Relaxed structures from a DFT study of the aqueous equilibrium [BiCl4(H2O)2]⁻ + Cl⁻ ⇌ [BiCl5(H2O)]²⁻ + H2O

They can include metastable forms and fragments. Learned potentials proposed many of the starting structures.

A dissolved species (1 Bi, 5 Cl, 2 H and 1 O atoms, charge -2, singlet), relaxed in B3LYP-D4 in a continuum of water:
9
pbc="F F F"
Bi -0.193 -0.736 -0.024
Cl -0.044 -0.791 -2.776
Cl -0.212 -0.297 2.704
Cl 2.46 -1.469 0.126
Cl -2.749 0.302 -0.2
Cl -1.062 -3.232 0.176
O 0.758 1.777 -0.212
H 0.033 2.369 -0.472
H 1.01 2.075 0.678

A dissolved species (1 Bi and 5 Cl atoms, charge -2, singlet), relaxed in B3LYP-D4 in a continuum of water:
6
pbc="F F F"
Bi -0.168 -0.042 -0.316
Cl -2.637 0.361 0.833
Cl 1.04 0.255 1.938
Cl 0.001 2.648 -0.874
Cl -0.44 -2.753 0.062
Cl 2.203 -0.47 -1.643

A dissolved species (1 Bi, 5 Cl, 2 H and 1 O atoms, charge -2, singlet), relaxed in B3LYP-D4 in a continuum of water:
9
pbc="F F F"
Bi 0.673 0.087 0.345
Cl 0.26 2.774 0.801
Cl 3.102 0.11 1.415
Cl 1.56 0.666 -2.211
Cl -0.574 -0.492 2.727
Cl 0.765 -2.612 -0.235
O -1.82 0.067 -0.655
H -2.193 -0.827 -0.574
H -1.774 0.227 -1.613

A dissolved species with 12 outer waters (1 Bi, 5 Cl, 26 H and 13 O atoms, charge -2, singlet), relaxed in B3LYP-D4 in a continuum of water:
45
pbc="F F F"
Bi 0.816 0.266 1.29
Cl 0.195 2.833 1.926
Cl 3.116 0.453 2.693
Cl 1.944 1.213 -1.171
Cl -0.559 -0.596 3.466
Cl 1.437 -2.401 0.632
O -1.413 0.274 0.125
H -1.831 -0.576 -0.18
H -1.37 0.843 -0.689
O -4.479 -1.502 1.38
H -3.852 -2.112 1.837
H -4.17 -0.611 1.66
O -3.252 0.947 2.083
H -2.715 0.671 2.845
H -2.625 0.841 1.331
O 5.469 -1.475 -1.244
H 4.574 -1.632 -1.617
H 5.362 -0.637 -0.746
O 4.904 0.988 0.069
H 4.533 0.795 0.954
H 4.105 1.183 -0.463
O -3.096 -0.02 -3.005
H -3.934 0.452 -3.121
H -2.45 0.671 -2.739
O -1.379 -3.833 0.085
H -0.49 -3.437 0.192
H -1.889 -3.146 -0.402
O -2.486 -3.092 2.522
H -1.882 -2.387 2.825
H -2.071 -3.423 1.689
O 2.805 -1.741 -2.189
H 2.382 -2.12 -1.391
H 2.563 -0.796 -2.12
O -2.888 -1.75 -0.868
H -3.109 -1.194 -1.652
H -3.605 -1.635 -0.198
O -1.16 1.816 -2.09
H -0.192 1.71 -2.148
H -1.295 2.683 -1.629
O -1.424 4.053 -0.565
H -0.971 3.705 0.233
H -2.34 4.201 -0.282
O 6.611 3.182 0.081
H 6.125 3.911 0.495
H 5.982 2.424 0.099

A dissolved species with 12 outer waters (1 Bi, 5 Cl, 24 H and 12 O atoms, charge -2, singlet), relaxed in B3LYP-D4 in a continuum of water:
42
pbc="F F F"
Bi -1.876 1.34 -0.631
Cl -4.025 1.401 1.06
Cl -0.216 2.682 1.065
Cl -2.745 3.594 -1.69
Cl -1.376 -1.325 0.509
Cl 0.159 1.337 -2.546
O -1.391 1.291 5.086
H -1.834 1.93 4.483
H -1.145 0.529 4.512
O 0.223 -1.726 -3.645
H 0.952 -1.787 -2.988
H 0.043 -0.765 -3.658
O -2.219 -2.28 -2.447
H -1.349 -2.173 -2.9
H -1.987 -2.249 -1.497
O 4.904 -0.949 -2.479
H 3.955 -0.954 -2.206
H 5.342 -0.378 -1.83
O -2.516 3.14 3.305
H -3.138 2.641 2.736
H -1.73 3.225 2.731
O -3.325 0.172 -2.379
H -2.95 -0.747 -2.51
H -3.265 0.608 -3.245
O -0.354 -0.769 3.537
H 0.503 -0.366 3.307
H -0.775 -0.933 2.67
O 1.781 -1.629 0.834
H 0.807 -1.667 0.74
H 1.92 -0.829 1.387
O 1.932 0.717 2.418
H 2.838 1.054 2.326
H 1.372 1.34 1.91
O 1.322 2.052 4.996
H 1.571 1.592 4.172
H 0.363 1.851 5.094
O 2.237 -1.049 -1.787
H 1.783 -0.189 -1.891
H 2.121 -1.271 -0.826
O 1 -2.697 -6.135
H 0.374 -3.408 -6.333
H 0.717 -2.357 -5.254
